Relaxed structures from a DFT study of Te on Ru's site at the coherent twin boundary on (10-12) in Ru (P63/mmc)

They can include metastable forms and reference structures, such as a clean host or a free molecule. Learned potentials proposed many of the starting structures, and made any amorphous part.

A guest at one site (Ru263Te), relaxed in r2SCAN:
264
Lattice="8.1128 -6.3332 0 8.1128 6.3332 0 0 0 34.8499" pbc="T T T"
Ru 8.113 5.874 0.437
Ru 2.708 -0.408 0.457
Ru 5.409 -0.39 0.462
Ru 8.113 -0.394 0.463
Ru 10.817 -0.39 0.462
Ru 13.517 -0.408 0.457
Ru 5.345 -4.159 0.989
Ru 10.88 -4.159 0.989
Te 8.113 -4.143 0.98
Ru 5.394 2.19 0.976
Ru 8.113 2.181 0.98
Ru 10.832 2.19 0.976
Ru 4.052 -2.133 2.029
Ru 12.174 -2.133 2.029
Ru 6.761 4.184 2.017
Ru 9.464 4.184 2.017
Ru 6.728 -2.087 2.053
Ru 9.498 -2.087 2.053
Ru 1.394 0.422 2.595
Ru 14.831 0.422 2.595
Ru 4.056 0.456 2.565
Ru 6.766 0.476 2.565
Ru 9.459 0.476 2.565
Ru 12.17 0.456 2.565
Ru 5.409 -3.855 3.633
Ru 10.817 -3.855 3.633
Ru 5.406 2.477 3.627
Ru 8.113 2.474 3.619
Ru 10.82 2.477 3.627
Ru 8.113 -3.844 3.692
Ru 2.693 -1.265 4.116
Ru 5.401 -1.266 4.134
Ru 8.113 -1.269 4.112
Ru 10.825 -1.266 4.134
Ru 13.533 -1.265 4.116
Ru 8.113 5.067 4.114
Ru 1.355 0.725 5.21
Ru 4.054 0.724 5.203
Ru 6.759 0.724 5.198
Ru 9.467 0.724 5.198
Ru 12.171 0.724 5.203
Ru 14.871 0.725 5.21
Ru 4.058 -3.028 5.732
Ru 12.167 -3.028 5.732
Ru 6.761 3.302 5.732
Ru 9.465 3.302 5.732
Ru 6.754 -3.022 5.753
Ru 9.472 -3.022 5.753
Ru 2.705 -1.039 6.703
Ru 5.408 -1.03 6.698
Ru 8.113 -1.026 6.702
Ru 10.818 -1.03 6.698
Ru 13.52 -1.039 6.703
Ru 8.113 5.3 6.698
Ru 8.113 -4.635 7.344
Ru 2.704 1.694 7.346
Ru 5.409 1.703 7.341
Ru 8.113 1.686 7.327
Ru 10.817 1.703 7.341
Ru 13.522 1.694 7.346
Ru 4.056 -2.744 8.648
Ru 12.17 -2.744 8.648
Ru 1.35 -0.157 8.647
Ru 4.061 -0.155 8.649
Ru 12.165 -0.155 8.649
Ru 14.876 -0.157 8.647
Ru 6.761 -2.743 8.656
Ru 9.465 -2.743 8.656
Ru 6.754 -0.154 8.65
Ru 9.472 -0.154 8.65
Ru 6.761 3.589 8.653
Ru 9.465 3.589 8.653
Ru 8.113 -4.637 9.96
Ru 2.703 1.695 9.96
Ru 5.408 1.698 9.956
Ru 8.113 1.691 9.96
Ru 10.817 1.698 9.956
Ru 13.522 1.695 9.96
Ru 2.705 -1.035 10.595
Ru 5.408 -1.034 10.599
Ru 8.113 -1.031 10.595
Ru 10.817 -1.034 10.599
Ru 13.521 -1.035 10.595
Ru 8.113 5.3 10.598
Ru 4.057 -3.031 11.566
Ru 6.761 -3.03 11.566
Ru 9.465 -3.03 11.566
Ru 12.169 -3.031 11.566
Ru 6.761 3.302 11.564
Ru 9.464 3.302 11.564
Ru 1.352 0.721 12.097
Ru 4.056 0.721 12.096
Ru 6.76 0.721 12.097
Ru 9.465 0.721 12.097
Ru 12.169 0.721 12.096
Ru 14.873 0.721 12.097
Ru 2.704 -1.269 13.173
Ru 5.409 -1.269 13.174
Ru 8.113 -1.269 13.174
Ru 10.817 -1.269 13.174
Ru 13.521 -1.269 13.173
Ru 8.113 5.063 13.174
Ru 5.408 -3.859 13.669
Ru 8.113 -3.859 13.668
Ru 10.817 -3.859 13.669
Ru 5.408 2.475 13.668
Ru 8.113 2.475 13.668
Ru 10.817 2.475 13.668
Ru 1.352 0.456 14.725
Ru 4.056 0.455 14.725
Ru 6.761 0.456 14.725
Ru 9.465 0.456 14.725
Ru 12.169 0.455 14.725
Ru 14.873 0.456 14.725
Ru 4.056 -2.137 15.264
Ru 6.761 -2.137 15.265
Ru 9.465 -2.137 15.265
Ru 12.169 -2.137 15.264
Ru 6.761 4.196 15.265
Ru 9.465 4.196 15.265
Ru 5.408 -4.145 16.301
Ru 8.113 -4.146 16.302
Ru 10.817 -4.145 16.301
Ru 5.409 2.187 16.301
Ru 8.113 2.188 16.302
Ru 10.817 2.187 16.301
Ru 2.704 -0.397 16.82
Ru 5.409 -0.396 16.82
Ru 8.113 -0.397 16.82
Ru 10.817 -0.396 16.82
Ru 13.521 -0.397 16.82
Ru 8.113 5.937 16.819
Ru 4.056 -2.417 17.886
Ru 6.76 -2.417 17.886
Ru 9.465 -2.417 17.886
Ru 12.169 -2.417 17.886
Ru 6.761 3.916 17.886
Ru 9.465 3.916 17.886
Ru 6.761 -5.001 18.404
Ru 9.465 -5.001 18.404
Ru 4.056 1.332 18.404
Ru 6.761 1.332 18.404
Ru 9.465 1.332 18.404
Ru 12.169 1.332 18.404
Ru 2.704 -0.676 19.441
Ru 5.409 -0.676 19.441
Ru 8.113 -0.676 19.441
Ru 10.817 -0.676 19.441
Ru 13.521 -0.676 19.441
Ru 8.113 5.657 19.441
Ru 5.408 -3.269 19.981
Ru 8.113 -3.269 19.981
Ru 10.817 -3.269 19.981
Ru 5.409 3.064 19.981
Ru 8.113 3.064 19.981
Ru 10.817 3.064 19.981
Ru 1.352 1.045 21.038
Ru 4.057 1.045 21.038
Ru 6.76 1.045 21.037
Ru 9.465 1.045 21.037
Ru 12.169 1.045 21.038
Ru 14.874 1.045 21.038
Ru 4.056 -1.544 21.531
Ru 6.76 -1.545 21.531
Ru 9.465 -1.545 21.531
Ru 12.169 -1.544 21.531
Ru 6.761 4.789 21.532
Ru 9.465 4.789 21.532
Ru 5.409 -3.534 22.61
Ru 8.113 -3.534 22.609
Ru 10.817 -3.534 22.61
Ru 5.408 2.799 22.609
Ru 8.113 2.799 22.61
Ru 10.817 2.799 22.609
Ru 8.113 -6.116 23.14
Ru 2.704 0.218 23.139
Ru 5.409 0.218 23.14
Ru 8.113 0.218 23.138
Ru 10.817 0.218 23.14
Ru 13.521 0.218 23.139
Ru 4.057 -1.779 24.109
Ru 6.76 -1.779 24.108
Ru 9.466 -1.779 24.108
Ru 12.169 -1.779 24.109
Ru 6.76 4.554 24.108
Ru 9.465 4.554 24.108
Ru 6.76 -4.512 24.749
Ru 9.465 -4.512 24.749
Ru 4.057 1.821 24.749
Ru 6.761 1.821 24.748
Ru 9.465 1.821 24.748
Ru 12.169 1.821 24.749
Ru 5.409 -2.66 26.055
Ru 8.113 -2.658 26.055
Ru 10.817 -2.66 26.055
Ru 2.704 -0.069 26.061
Ru 5.409 -0.072 26.056
Ru 8.113 -0.065 26.064
Ru 10.817 -0.072 26.056
Ru 13.522 -0.069 26.061
Ru 5.41 3.674 26.056
Ru 8.113 3.673 26.055
Ru 10.816 3.674 26.056
Ru 8.113 6.263 26.055
Ru 6.762 -4.511 27.365
Ru 9.464 -4.511 27.365
Ru 4.058 1.823 27.366
Ru 6.761 1.821 27.363
Ru 9.465 1.821 27.363
Ru 12.168 1.823 27.366
Ru 4.056 -1.786 28.003
Ru 6.761 -1.786 28.006
Ru 9.465 -1.786 28.006
Ru 12.169 -1.786 28.003
Ru 6.762 4.546 28.005
Ru 9.464 4.546 28.005
Ru 8.113 -6.117 28.975
Ru 2.706 0.212 28.967
Ru 5.409 0.212 28.974
Ru 8.113 0.215 28.971
Ru 10.816 0.212 28.974
Ru 13.519 0.212 28.967
Ru 5.408 -3.536 29.501
Ru 8.113 -3.539 29.505
Ru 10.818 -3.536 29.501
Ru 5.41 2.792 29.505
Ru 8.113 2.803 29.514
Ru 10.816 2.792 29.505
Ru 4.057 -1.548 30.579
Ru 6.761 -1.547 30.582
Ru 9.464 -1.547 30.582
Ru 12.169 -1.548 30.579
Ru 6.76 4.784 30.584
Ru 9.466 4.784 30.584
Ru 1.353 1.039 31.061
Ru 4.059 1.04 31.077
Ru 6.757 1.041 31.076
Ru 9.468 1.041 31.076
Ru 12.167 1.04 31.077
Ru 14.873 1.039 31.061
Ru 5.405 -3.278 32.126
Ru 8.113 -3.278 32.13
Ru 10.82 -3.278 32.126
Ru 5.408 3.062 32.144
Ru 8.113 3.056 32.134
Ru 10.818 3.062 32.144
Ru 2.713 -0.693 32.668
Ru 5.413 -0.687 32.684
Ru 8.113 -0.68 32.678
Ru 10.813 -0.687 32.684
Ru 13.512 -0.693 32.668
Ru 8.113 5.656 32.681
Ru 6.731 -5.03 33.666
Ru 9.494 -5.03 33.666
Ru 4.061 1.324 33.709
Ru 6.763 1.327 33.72
Ru 9.463 1.327 33.72
Ru 12.165 1.324 33.709
Ru 4.06 -2.422 34.24
Ru 6.741 -2.373 34.197
Ru 9.485 -2.373 34.197
Ru 12.165 -2.422 34.24
Ru 6.759 3.901 34.232
Ru 9.467 3.901 34.232

A guest at one site (Ru263Te), relaxed in r2SCAN:
264
Lattice="8.1128 -6.3332 0 8.1128 6.3332 0 0 0 34.8499" pbc="T T T"
Ru 2.719 -0.4 0.464
Ru 5.342 -0.389 0.451
Te 8.113 -0.398 0.462
Ru 10.884 -0.389 0.451
Ru 13.506 -0.4 0.464
Ru 8.113 5.939 0.459
Ru 5.407 -4.154 0.978
Ru 8.113 -4.155 0.978
Ru 10.819 -4.154 0.978
Ru 5.406 2.195 0.986
Ru 8.113 2.25 1
Ru 10.82 2.195 0.986
Ru 4.06 -2.134 2.02
Ru 12.166 -2.134 2.02
Ru 6.757 4.212 2.032
Ru 9.469 4.212 2.032
Ru 6.74 -2.184 2.064
Ru 9.486 -2.184 2.064
Ru 1.349 0.46 2.562
Ru 4.053 0.464 2.574
Ru 6.728 0.487 2.618
Ru 9.498 0.487 2.618
Ru 12.173 0.464 2.574
Ru 14.877 0.46 2.562
Ru 8.113 -3.856 3.625
Ru 5.415 -3.848 3.619
Ru 10.811 -3.848 3.619
Ru 5.399 2.488 3.634
Ru 8.113 2.471 3.62
Ru 10.827 2.488 3.634
Ru 2.704 -1.267 4.114
Ru 5.406 -1.264 4.128
Ru 8.113 -1.263 4.123
Ru 10.82 -1.264 4.128
Ru 13.522 -1.267 4.114
Ru 8.113 5.07 4.119
Ru 1.356 0.722 5.203
Ru 4.055 0.724 5.203
Ru 6.758 0.727 5.217
Ru 9.468 0.727 5.217
Ru 12.171 0.724 5.203
Ru 14.87 0.722 5.203
Ru 4.057 -3.028 5.737
Ru 6.762 -3.027 5.734
Ru 9.464 -3.027 5.734
Ru 12.169 -3.028 5.737
Ru 6.758 3.307 5.731
Ru 9.468 3.307 5.731
Ru 2.705 -1.028 6.699
Ru 5.407 -1.036 6.704
Ru 8.113 -1.025 6.697
Ru 10.819 -1.036 6.704
Ru 13.521 -1.028 6.699
Ru 8.113 5.298 6.692
Ru 8.113 -4.633 7.339
Ru 2.704 1.698 7.34
Ru 5.406 1.703 7.344
Ru 8.113 1.696 7.335
Ru 10.82 1.703 7.344
Ru 13.522 1.698 7.34
Ru 6.759 -2.744 8.646
Ru 9.466 -2.744 8.646
Ru 1.351 -0.155 8.648
Ru 4.056 -0.154 8.649
Ru 6.761 -0.154 8.65
Ru 9.464 -0.154 8.65
Ru 12.169 -0.154 8.649
Ru 14.875 -0.155 8.648
Ru 4.059 -2.743 8.655
Ru 12.167 -2.743 8.655
Ru 6.76 3.592 8.656
Ru 9.466 3.592 8.656
Ru 8.113 -4.637 9.952
Ru 2.703 1.695 9.959
Ru 5.408 1.697 9.957
Ru 8.113 1.697 9.954
Ru 10.818 1.697 9.957
Ru 13.522 1.695 9.959
Ru 2.704 -1.034 10.596
Ru 5.409 -1.034 10.597
Ru 8.113 -1.036 10.597
Ru 10.817 -1.034 10.597
Ru 13.522 -1.034 10.596
Ru 8.113 5.298 10.596
Ru 4.056 -3.032 11.565
Ru 6.761 -3.032 11.566
Ru 9.465 -3.032 11.566
Ru 12.169 -3.032 11.565
Ru 6.761 3.301 11.565
Ru 9.465 3.301 11.565
Ru 1.352 0.721 12.096
Ru 4.057 0.72 12.096
Ru 6.761 0.72 12.096
Ru 9.464 0.72 12.096
Ru 12.169 0.72 12.096
Ru 14.874 0.721 12.096
Ru 2.704 -1.27 13.174
Ru 5.409 -1.27 13.173
Ru 8.113 -1.27 13.174
Ru 10.817 -1.27 13.173
Ru 13.522 -1.27 13.174
Ru 8.113 5.063 13.172
Ru 5.408 -3.86 13.668
Ru 8.113 -3.859 13.667
Ru 10.817 -3.86 13.668
Ru 5.408 2.473 13.667
Ru 8.113 2.473 13.668
Ru 10.817 2.473 13.667
Ru 1.352 0.454 14.724
Ru 4.056 0.455 14.724
Ru 6.761 0.455 14.724
Ru 9.465 0.455 14.724
Ru 12.169 0.455 14.724
Ru 14.873 0.454 14.724
Ru 4.056 -2.139 15.264
Ru 6.761 -2.139 15.265
Ru 9.465 -2.139 15.265
Ru 12.169 -2.139 15.264
Ru 6.761 4.195 15.264
Ru 9.465 4.195 15.264
Ru 5.409 -4.147 16.301
Ru 8.113 -4.147 16.301
Ru 10.817 -4.147 16.301
Ru 5.409 2.186 16.301
Ru 8.113 2.187 16.3
Ru 10.817 2.186 16.301
Ru 2.704 -0.398 16.82
Ru 5.408 -0.398 16.819
Ru 8.113 -0.398 16.82
Ru 10.817 -0.398 16.819
Ru 13.521 -0.398 16.82
Ru 8.113 5.935 16.82
Ru 4.057 -2.418 17.885
Ru 6.761 -2.419 17.886
Ru 9.465 -2.419 17.886
Ru 12.169 -2.418 17.885
Ru 6.761 3.915 17.885
Ru 9.465 3.915 17.885
Ru 6.761 -5.003 18.404
Ru 9.465 -5.003 18.404
Ru 4.056 1.331 18.404
Ru 6.761 1.331 18.404
Ru 9.465 1.331 18.404
Ru 12.169 1.331 18.404
Ru 2.704 -0.678 19.44
Ru 5.409 -0.678 19.441
Ru 8.113 -0.678 19.441
Ru 10.817 -0.678 19.441
Ru 13.521 -0.678 19.44
Ru 8.113 5.655 19.441
Ru 5.408 -3.272 19.98
Ru 8.113 -3.272 19.981
Ru 10.817 -3.272 19.98
Ru 5.409 3.062 19.981
Ru 8.113 3.062 19.98
Ru 10.817 3.062 19.981
Ru 1.352 1.043 21.038
Ru 4.057 1.043 21.038
Ru 6.761 1.043 21.038
Ru 9.465 1.043 21.038
Ru 12.169 1.043 21.038
Ru 14.874 1.043 21.038
Ru 4.056 -1.546 21.531
Ru 6.761 -1.546 21.532
Ru 9.465 -1.546 21.532
Ru 12.169 -1.546 21.531
Ru 6.76 4.787 21.531
Ru 9.465 4.787 21.531
Ru 5.409 -3.537 22.609
Ru 8.113 -3.536 22.608
Ru 10.817 -3.537 22.609
Ru 5.408 2.797 22.609
Ru 8.113 2.797 22.609
Ru 10.817 2.797 22.609
Ru 8.113 -6.119 23.142
Ru 2.705 0.215 23.14
Ru 5.409 0.215 23.14
Ru 8.113 0.216 23.14
Ru 10.817 0.215 23.14
Ru 13.521 0.215 23.14
Ru 4.057 -1.783 24.109
Ru 6.761 -1.782 24.108
Ru 9.465 -1.782 24.108
Ru 12.168 -1.783 24.109
Ru 6.761 4.55 24.108
Ru 9.465 4.55 24.108
Ru 6.759 -4.513 24.749
Ru 9.467 -4.513 24.749
Ru 4.056 1.821 24.748
Ru 6.761 1.821 24.748
Ru 9.465 1.821 24.748
Ru 12.169 1.821 24.748
Ru 8.113 6.26 26.048
Ru 5.409 -2.661 26.056
Ru 8.113 -2.663 26.055
Ru 10.816 -2.661 26.056
Ru 2.704 -0.071 26.058
Ru 5.409 -0.072 26.056
Ru 8.113 -0.072 26.055
Ru 10.816 -0.072 26.056
Ru 13.521 -0.071 26.058
Ru 5.409 3.674 26.056
Ru 8.113 3.674 26.057
Ru 10.817 3.674 26.056
Ru 6.761 -4.519 27.362
Ru 9.465 -4.519 27.362
Ru 4.056 1.821 27.366
Ru 6.76 1.821 27.365
Ru 9.465 1.821 27.365
Ru 12.169 1.821 27.366
Ru 4.056 -1.785 28.007
Ru 6.762 -1.783 28.001
Ru 9.464 -1.783 28.001
Ru 12.17 -1.785 28.007
Ru 6.762 4.551 28.004
Ru 9.464 4.551 28.004
Ru 8.113 -6.112 28.986
Ru 2.703 0.213 28.971
Ru 5.408 0.216 28.969
Ru 8.113 0.215 28.972
Ru 10.818 0.216 28.969
Ru 13.523 0.213 28.971
Ru 5.409 -3.536 29.506
Ru 8.113 -3.539 29.502
Ru 10.817 -3.536 29.506
Ru 5.407 2.799 29.502
Ru 8.113 2.797 29.507
Ru 10.819 2.799 29.502
Ru 6.753 -1.554 30.572
Ru 9.473 -1.554 30.572
Ru 4.058 -1.549 30.585
Ru 12.168 -1.549 30.585
Ru 6.759 4.788 30.581
Ru 9.466 4.788 30.581
Ru 1.353 1.042 31.081
Ru 4.057 1.038 31.075
Ru 6.757 1.04 31.069
Ru 9.468 1.04 31.069
Ru 12.169 1.038 31.075
Ru 14.873 1.042 31.081
Ru 5.4 -3.276 32.122
Ru 8.113 -3.269 32.142
Ru 10.826 -3.276 32.122
Ru 5.42 3.055 32.14
Ru 8.113 3.058 32.143
Ru 10.806 3.055 32.14
Ru 8.113 -0.689 32.616
Ru 2.705 -0.683 32.674
Ru 5.406 -0.684 32.673
Ru 10.82 -0.684 32.673
Ru 13.52 -0.683 32.674
Ru 8.113 5.653 32.681
Ru 6.766 -5.022 33.718
Ru 9.46 -5.022 33.718
Ru 4.054 1.328 33.72
Ru 12.172 1.328 33.72
Ru 6.716 1.367 33.687
Ru 9.51 1.367 33.687
Ru 6.73 -2.467 34.208
Ru 9.495 -2.467 34.208
Ru 4.052 -2.422 34.232
Ru 12.174 -2.422 34.232
Ru 6.762 3.927 34.246
Ru 9.464 3.927 34.246
